Relaxed structures: amorphous Si77Sr14Mg9 oxide

A learned potential made each cell by melting and quenching, and DFT then relaxed it at 0 K.

A cell of the glass, with its volume free (Mg3O64Si28Sr5), relaxed in r2SCAN+rVV10:
100
Lattice="11.3132 0 0 0 11.3132 0 0 0 11.3132" pbc="T T T"
Si 10.852 1.296 0.144
O 6.23 1.422 0.117
O 2.663 10.159 0.253
O 0.343 11.235 0.27
Si 1.088 9.836 0.46
O 0.365 2.534 0.742
O 7.453 5.696 0.754
O 9.402 1.019 0.859
O 4.091 5.915 0.904
Si 8.644 6.762 0.982
O 6.63 10.407 1.044
Si 4.103 4.29 1.148
O 2.546 3.877 1.256
O 5.444 8.011 1.303
O 8.057 8.22 1.427
Si 6.125 0.601 1.568
Si 6.672 8.973 1.807
Si 1.213 3.17 1.978
O 0.842 9.325 1.963
Mg 8.095 4.44 2.104
O 9.56 5.979 2.119
Si 4.332 7.084 2.054
O 4.716 0.767 2.2
Si 8.906 1.478 2.384
O 5.127 3.971 2.359
O 3.033 7.944 2.388
O 7.323 1.149 2.489
O 9.171 3.014 2.56
O 0.701 6.839 2.618
O 0.342 4.341 2.658
Si 1.503 8.185 2.88
O 1.699 2.085 3.011
Si 10.936 5.724 3.053
O 4.83 6.326 3.4
O 6.46 9.228 3.368
O 9.658 0.511 3.456
Mg 3.411 1.221 3.468
Si 5.614 4.904 3.653
O 7.19 5.179 3.654
O 2.553 10.914 3.991
O 10.438 5.887 4.548
O 8.612 8.137 4.462
O 1.447 8.588 4.473
Mg 8.505 6.194 4.706
Si 7.376 9.099 4.717
O 5.217 4.065 4.935
Si 9.27 0.063 4.999
Si 2.55 9.728 5.014
Sr 0.885 1.201 5.146
O 7.843 10.607 5.122
O 3.353 2.169 5.25
O 3.887 8.865 5.253
O 10.511 10.563 5.553
O 9.079 1.551 5.701
O 6.39 8.511 5.865
Si 4.495 3.014 5.953
Sr 10.498 8.096 6.073
Si 4.883 8.197 6.324
O 2.111 10.428 6.422
O 5.67 1.985 6.504
O 4.591 6.608 6.467
O 8.467 6.464 6.607
O 8.183 3.881 6.784
Si 8.877 2.448 7.026
O 4.087 4.047 7.164
O 10.342 2.724 7.633
Si 7.958 5.315 7.555
Si 4.727 5.473 7.648
O 0.417 0.588 7.709
O 4.644 8.905 7.769
Si 1.385 10.613 7.844
Si 6.256 1.389 7.866
O 7.874 1.626 8.049
O 6.357 5.363 7.957
O 0.631 9.207 8.067
O 6.155 11.097 8.069
Si 0.106 1.96 8.596
O 10.628 7.261 8.747
Si 5.607 9.713 8.789
O 1.444 2.71 8.857
O 8.676 5.407 9.025
O 4.067 5.909 9.029
O 2.398 10.917 9.045
O 5.501 2.162 9.077
Si 10.981 8.758 9.345
O 6.778 8.87 9.438
O 9.801 9.765 9.471
Si 10.026 6.057 9.718
O 10.503 1.521 9.897
Sr 2.077 4.648 9.863
O 4.723 10.27 10.032
O 11.128 5.045 10.154
Sr 6.089 6.646 10.235
Sr 8.107 11.011 10.163
Si 3.328 10.978 10.353
Si 4.994 2.077 10.595
O 3.631 1.219 10.73
O 0.625 8.723 10.683
O 9.459 7.007 10.946
O 4.664 3.599 11.099

A cell of the glass, with its volume free (Mg3O64Si28Sr5), relaxed in r2SCAN+rVV10:
100
Lattice="11.4323 0 0 0 11.4323 0 0 0 11.4323" pbc="T T T"
O 11.038 3.912 0.049
O 1.597 11.058 0.289
Si 5.96 7.06 0.582
Si 10.203 5.046 0.711
O 8.486 10.296 0.753
Si 8.931 0.338 0.946
O 7.388 3.219 0.949
O 4.443 6.496 0.906
Si 1.104 6.949 1.034
O 1.157 8.591 1.02
O 11.037 6.426 1.101
O 5.511 1.502 1.23
O 10.537 0.522 1.3
O 1.841 1.903 1.422
Si 2.148 0.393 1.657
O 6.819 7.354 1.902
Si 6.798 2.105 1.994
Mg 7.417 9.264 1.971
O 3.519 11.026 1.952
O 8.097 1.113 2.184
O 9.742 4.506 2.28
O 1.849 6.56 2.426
O 6.163 10.523 2.646
Si 11.089 0.595 2.811
O 1.119 11.327 2.93
Si 4.697 10.85 3.076
O 0.726 4.264 3.3
O 10.741 2.075 3.399
Si 10.66 3.725 3.401
O 6.367 2.645 3.45
Sr 8.194 6.252 3.469
O 8.731 8.711 3.468
Si 1.699 5.497 3.685
O 10.104 11.051 3.688
Sr 1.727 8.717 3.814
O 3.202 4.893 3.874
O 4.117 9.564 3.934
O 4.511 0.77 3.969
Si 9.637 9.641 4.353
Si 5.443 1.887 4.64
O 9.797 4.056 4.745
O 1.115 6.393 4.854
Sr 8.684 1.283 5.064
O 10.953 8.876 5.052
Si 3.999 4.548 5.236
O 5.445 5.369 5.205
O 4.462 2.996 5.326
O 5.865 7.985 5.396
Si 4.481 8.885 5.385
O 3.242 7.917 5.561
O 6.485 1.346 5.695
O 9.146 10.154 5.88
Si 6.004 6.568 6.169
Si 10.041 3.807 6.433
O 7.613 6.371 6.392
O 4.647 10.092 6.413
O 2.978 4.831 6.472
Mg 2.135 6.683 6.492
O 0.095 3.267 6.616
Si 10.326 9.186 6.604
O 8.836 2.832 6.841
O 9.911 5.324 7.026
O 9.601 7.913 7.211
Mg 1.786 3.517 7.358
O 5.089 6.436 7.483
Si 8.895 6.478 7.468
O 11.359 9.965 7.537
Sr 6.352 2.397 7.831
O 1.376 7.799 7.783
Si 4.158 10.623 7.878
O 2.519 10.318 7.973
O 4.612 0.68 8.127
Si 1.287 9.29 8.272
O 4.347 3.912 8.73
Si 5.079 5.424 8.765
O 6.593 4.923 8.885
O 4.831 9.512 8.918
O 8.546 6.418 9.024
O 1.96 3.004 9.202
O 4.149 6.305 9.752
Si 3.375 3.234 9.907
O 0.939 9.372 9.875
O 8.332 3.747 9.952
Si 7.845 5.382 10.108
O 6.497 1.866 10.287
Si 4.813 9.522 10.523
O 3.898 1.845 10.553
Sr 0.431 1.91 10.86
Si 7.833 2.608 10.924
O 6.58 5.972 11.011
O 5.235 11.007 10.992
Si 5.238 1.155 11.091
O 8.893 1.386 11.095
O 3.323 9.145 11.055
O 3.42 4.263 11.17
Si 3.499 5.876 11.177
O 1.981 6.432 11.229
O 5.839 8.498 11.232
Si 1.771 9.529 11.233
O 8.905 5.632 11.425

A cell of the glass, with its volume free (Mg4O65Si28Sr5), relaxed in r2SCAN+rVV10:
102
Lattice="11.4781 0 0 0 11.4781 0 0 0 11.4781" pbc="T T T"
O 6.903 5.23 0.062
Sr 8.926 6.835 0.227
Si 5.371 8.35 0.406
O 2.26 3.723 0.569
O 4.432 2.204 1.013
Si 0.58 7.455 0.95
O 1.149 8.927 0.952
Si 6.067 2 1.11
O 8.096 10.432 1.125
O 1.704 6.299 1.207
Sr 10.776 10.59 1.348
Si 6.981 4.745 1.687
Si 1.819 4.754 1.731
O 10.741 7.29 1.937
O 6.325 0.673 2.018
O 6.686 3.211 2.016
O 5.481 8.336 1.995
O 8.462 5.172 2.087
O 5.657 5.532 2.242
O 0.457 4.304 2.417
Si 7.709 11.395 2.369
O 9.008 0.803 2.621
O 3.053 4.734 2.875
Mg 10.048 4.52 2.998
Si 4.484 5.392 3.354
O 8.774 8.019 3.439
Si 4.925 8.278 3.494
Si 10.311 7.413 3.558
O 7.467 10.382 3.626
O 3.987 9.577 3.726
O 4.105 6.908 3.789
Mg 9.961 1.121 4.215
O 10.504 5.987 4.21
O 11.236 8.57 4.163
O 11.222 11.172 4.23
Si 7.704 8.922 4.267
O 10.216 3.139 4.412
O 6.256 8.215 4.419
O 5.172 4.504 4.516
Sr 1.054 4.415 4.802
Si 0.196 9.868 5.033
Si 3.323 10.12 5.099
O 3.335 0.269 5.199
O 1.797 9.686 5.241
O 3.618 2.856 5.609
Si 5.131 3.462 5.738
O 8.795 1.681 5.849
O 6.175 2.222 5.773
O 8.259 9.113 5.773
Si 9.469 3.241 5.86
Si 2.893 1.503 6.128
O 1.288 1.899 6.111
O 4.257 9.45 6.233
O 8.398 4.293 6.283
O 1.922 5.746 6.421
O 11.055 9.782 6.526
Si 7.35 1.48 6.649
O 7.133 11.349 6.683
O 10.685 3.207 6.987
O 5.052 6.95 6.987
O 5.324 4.308 7.119
Si 7.729 9.895 7.083
Si 4.92 8.531 7.367
Si 0.577 2.507 7.493
O 3.257 1.26 7.657
O 6.442 9.111 7.734
Si 1.917 5.257 7.909
Si 4.851 5.641 7.911
Si 10.565 9.467 8.025
O 7.434 2.028 8.149
O 1.543 3.658 8.054
O 9.002 9.941 8.077
O 10.743 7.914 8.407
O 0.289 1.36 8.56
Sr 8.044 4.366 8.603
O 3.405 5.476 8.581
O 4.157 8.741 8.74
O 0.92 6.013 8.931
O 0.063 10.259 9.052
Si 3.464 0.926 9.222
O 5.906 5.709 9.196
O 4.922 0.322 9.363
Si 11.012 6.667 9.416
O 9.704 5.776 9.602
Mg 5.443 9.969 9.633
O 2.246 11.377 9.634
Si 0.59 0.208 9.679
Mg 6.751 1.01 9.655
O 3.228 2.259 10.096
O 7.246 10.664 10.074
Sr 2.338 8.923 10.27
Si 5.481 5.565 10.785
O 11.434 7.163 10.936
O 4.52 4.33 10.967
O 9.434 9.104 10.965
O 0.063 0.471 11.121
Si 7.993 9.732 11.137
O 6.759 2.086 11.169
O 4.797 6.916 11.322
O 6.927 8.416 11.31
O 4.499 9.524 11.294
Si 3.6 3.086 11.419

A cell of the glass, with its volume free (Mg3O64Si28Sr5), relaxed in r2SCAN+rVV10:
100
Lattice="11.3492 0 0 0 11.3492 0 0 0 11.3492" pbc="T T T"
Si 7.273 9.491 0.019
O 5.037 4.021 0.092
Sr 0.69 4.761 0.116
Si 4.381 5.498 0.171
O 8.828 10.083 0.154
O 6.524 1.878 0.319
Si 0.851 8.169 0.299
O 9.829 5.044 0.833
Si 6.216 3.267 0.974
O 11.268 9.339 0.956
O 7.543 4.2 1.134
Si 9.748 9.585 1.404
O 1.487 7.177 1.48
O 6.846 8.842 1.467
Si 2.115 0.883 1.587
O 3.75 5.778 1.64
O 3.61 1.614 1.745
O 0.976 1.913 1.947
O 9.27 8.145 1.965
O 3.636 8.423 2.209
O 2.28 10.771 2.237
Si 2.905 7.005 2.291
O 5.585 3.207 2.465
Mg 8.761 5.122 2.533
Si 7.742 8.032 2.603
O 9.489 10.704 2.584
Si 4.275 2.446 2.982
O 7.504 6.525 2.962
Si 3.103 9.697 3.147
O 6.979 0.189 3.355
O 3.141 3.544 3.487
O 4.537 10.347 3.56
Si 8.293 10.636 3.694
O 2.728 6.282 3.776
O 7.772 9.105 3.868
O 9.929 4.233 3.986
Sr 0.501 2.552 4.143
Si 5.56 0.063 4.159
O 4.811 1.497 4.165
O 2.165 9.059 4.23
Si 3.499 4.924 4.299
O 5.097 5 4.425
O 2.01 0.955 4.879
O 8.945 11.207 5.087
O 7.665 4.345 5.183
Si 9.255 4.674 5.377
O 9.482 6.283 5.539
Si 6.149 4.649 5.618
O 2.81 4.772 5.74
O 5.945 10.973 5.666
Sr 1.874 7.892 6.113
O 9.379 8.899 6.14
Si 2.557 0.635 6.31
O 5.62 3.403 6.475
O 6.123 6.012 6.472
Si 9.148 10.442 6.497
O 2.968 10.399 6.636
O 9.817 3.909 6.729
Si 9.59 7.399 6.71
O 6.327 8.556 6.746
O 3.836 1.492 6.809
Si 6.321 10.157 6.982
O 0.997 3.598 7.063
Si 2.363 4.469 7.267
O 10.377 11.048 7.319
O 1.398 0.9 7.438
Si 6.72 7.144 7.409
O 11.047 7.375 7.351
O 7.816 10.646 7.452
Si 4.716 2.612 7.582
O 8.31 7.08 7.693
Si 10.915 3.578 7.914
O 2.126 5.928 7.923
Si 3.668 9.92 8.033
O 3.564 3.73 8.067
O 3.42 8.351 8.1
O 5.214 10.414 8.119
Si 0.043 0.599 8.188
O 10.656 2.031 8.429
O 5.584 2.022 8.765
Mg 0.379 6.435 8.831
O 5.933 6.809 8.827
Mg 3.738 6.65 8.901
O 11.125 4.616 9.108
O 3.009 10.771 9.258
O 0.365 11.081 9.539
Sr 7.835 1.229 9.774
O 7.882 5.612 10.314
Si 6.79 6.774 10.277
Si 1.755 10.677 10.29
O 8.94 3.179 10.368
O 7.465 8.213 10.361
O 3.197 5.697 10.471
O 0.285 7.113 10.603
Sr 4.651 0.847 10.685
O 6.372 10.609 10.735
O 1.898 9.176 10.874
Si 8.653 4.461 11.222
O 2.118 0.534 11.312
O 5.575 6.585 11.316

A cell of the glass, with its volume free (Mg3O64Si28Sr5), relaxed in r2SCAN+rVV10:
100
Lattice="11.0413 0 0 0 11.0413 0 0 0 11.0413" pbc="T T T"
O 3.64 5.379 0.048
O 5.865 2.891 0.23
O 1.255 4.329 0.241
Si 6.175 10.28 0.295
O 7.005 8.885 0.36
O 7.152 0.556 0.498
O 3.383 2.836 0.626
Si 8.917 6.29 0.641
O 2.281 8.288 0.686
O 11.016 1.263 1.095
O 9.58 7.637 1.088
O 5.613 6.882 1.165
Si 4.803 2.959 1.438
Si 4.403 5.837 1.413
O 5.012 10.209 1.379
Si 0.792 4.763 1.727
O 0.85 6.365 1.941
O 2.402 0.272 1.955
O 8.322 5.563 2.015
Si 2.089 7.464 1.985
O 4.952 4.478 2.107
O 10.472 4.061 2.23
Si 0.906 0.646 2.332
O 3.466 6.657 2.451
O 5.08 1.986 2.639
O 1.949 4.191 2.72
Mg 4.334 0.206 2.976
Si 9.135 4.592 3.033
Sr 8.448 0.963 3.106
O 10.971 10.673 3.129
Sr 10.28 8.192 3.252
O 1.662 8.283 3.352
Sr 5.583 8.371 3.387
O 8.225 3.378 3.506
O 1.055 1.832 3.571
Si 1.671 3.285 4.013
O 6.147 10.754 3.985
O 3.704 9.738 4.073
O 9.801 5.589 4.209
Sr 5.973 3.683 4.445
O 3.149 3.051 4.634
O 6.185 6.288 4.641
Si 2.516 8.877 4.623
Mg 0.609 0.577 5.099
O 0.623 3.931 5.066
O 9.79 0.963 5.197
O 4.735 1.182 5.415
Si 10.922 5.354 5.421
O 0.943 6.538 5.497
O 1.401 9.758 5.525
Si 6.252 0.169 5.574
O 7.243 1.537 5.611
O 3.067 7.715 5.598
O 7.64 10.05 5.702
Si 3.491 2.054 5.903
O 10.053 8.953 5.857
Si 6.794 6.517 6.092
Si 8.77 1.595 6.229
O 8.078 7.505 6.168
O 2.085 1.416 6.399
O 9.05 3.156 6.379
Si 8.522 9.009 6.504
O 7.35 5.074 6.652
Si 0.385 9.195 6.711
O 10.086 5.379 6.82
Si 2.172 6.953 6.785
O 4.012 3.165 7.013
O 2.406 5.311 7.087
O 5.764 7.216 7.122
Si 8.779 4.498 7.185
O 5.87 10.852 7.174
O 1.018 7.967 7.486
O 8.925 0.952 7.709
O 0.073 10.47 7.682
Si 3.468 4.407 7.898
O 3.284 7.416 8.058
O 8.772 9.404 8.092
Si 4.762 6.897 8.34
Mg 2.254 1.595 8.397
O 4.716 5.252 8.449
Si 9.654 10.75 8.425
Si 5.449 0.41 8.611
O 3.929 0.832 8.71
O 8.691 4.232 8.754
O 6.543 1.554 9.129
O 2.711 3.658 9.183
O 5.394 7.518 9.693
O 5.57 10.329 9.825
O 1.388 0.872 9.914
O 10.638 2.731 9.875
O 9.9 0.135 9.963
Si 9.398 3.753 10.115
Si 11.006 1.255 10.501
Si 6.99 1.945 10.636
O 7.662 6.458 10.626
Si 2.749 4.034 10.787
Sr 3.004 10.286 10.802
O 8.348 2.768 10.875
O 9.782 5.097 10.928
Si 6.441 7.443 10.902

A cell of the glass, with its volume free (Mg4O63Si27Sr5), relaxed in r2SCAN+rVV10:
99
Lattice="11.209 0 0 0 11.209 0 0 0 11.209" pbc="T T T"
Mg 6.2 6.841 0.197
Si 3.365 8.325 0.198
O 8.963 3.917 0.586
O 4.815 8.091 0.749
O 0.212 8.502 0.731
O 9.66 6.487 0.761
O 0.483 11.146 0.78
O 3.715 2.303 1.192
O 2.569 9.405 1.199
Si 8.734 5.296 1.413
O 7.215 5.698 1.376
Si 0.975 9.775 1.431
O 0.705 2.735 1.519
Si 10.264 7.743 1.55
O 6.396 1.647 1.599
Sr 5.589 3.914 1.597
O 9.125 8.873 1.844
Mg 10.774 1.211 2.086
Sr 4.492 11.137 2.139
O 7.14 10.549 2.455
Mg 2.415 2.793 2.572
Si 7.327 0.995 2.694
O 8.88 1.391 2.863
O 10.885 7.128 2.936
O 6.954 7.934 2.89
Si 7.933 9.208 2.884
O 9.27 5.054 2.956
O 0.623 9.771 3.015
O 2.557 0.922 3.229
O 3.4 4.261 3.279
O 5.446 5.777 3.53
Si 10.16 6.033 3.899
O 4.62 8.253 3.909
O 0.03 1.236 4.005
Si 5.972 7.274 4.004
O 6.474 1.247 4.115
Si 4.208 5.062 4.38
O 8.537 9.446 4.368
Si 1.545 0.926 4.482
O 2.058 8.228 4.584
Si 0.97 9.395 4.557
Mg 9.522 1.829 4.73
O 11.189 5.183 4.793
O 9.205 6.912 4.892
Si 3.538 7.877 5.067
O 3.532 6.265 5.269
O 1.584 10.708 5.279
O 2.044 2.145 5.412
Si 9.341 8.464 5.364
O 10.886 8.906 5.361
O 4.882 4.052 5.461
O 6.493 7.212 5.491
Si 6.672 0.917 5.709
O 5.844 10.714 5.937
O 8.249 0.911 5.989
O 9.973 3.202 6.079
Si 10.942 4.47 6.252
O 3.933 8.781 6.367
O 5.91 2.02 6.653
Si 4.896 3.262 6.858
O 1.156 4.073 6.926
O 8.837 8.612 6.888
Si 1.879 2.599 6.967
Si 5.06 9.765 6.974
O 10.3 5.667 7.211
O 3.447 2.804 7.412
Sr 7.237 6.362 7.498
O 1.032 1.557 7.816
Sr 9.65 1.44 7.934
O 6.108 8.878 7.852
O 5.443 4.353 8.001
O 4.299 10.724 8.096
O 10.655 10.249 8.24
Si 9.553 9.124 8.295
Si 10.534 6.186 8.745
O 9.958 7.681 8.931
O 0.884 6.254 9.118
O 8.299 9.786 9.118
O 3.227 5.144 9.248
O 8.339 2.876 9.294
Si 6.872 9.05 9.31
Sr 1.299 11.056 9.421
Si 4.689 4.455 9.479
O 9.641 5.182 9.624
Si 4.435 10.416 9.679
O 7.026 7.562 9.817
O 4.538 2.901 9.963
O 3.378 9.208 9.979
Si 2.033 5.773 10.134
Si 9.307 3.686 10.213
O 5.936 10.097 10.152
O 10.759 2.86 10.275
O 1.992 2.17 10.422
O 3.86 0.426 10.577
O 5.459 5.232 10.609
Si 3.554 2.015 10.856
O 1.418 4.645 11.119
O 2.515 6.997 11.068
Si 0.873 3.119 11.181
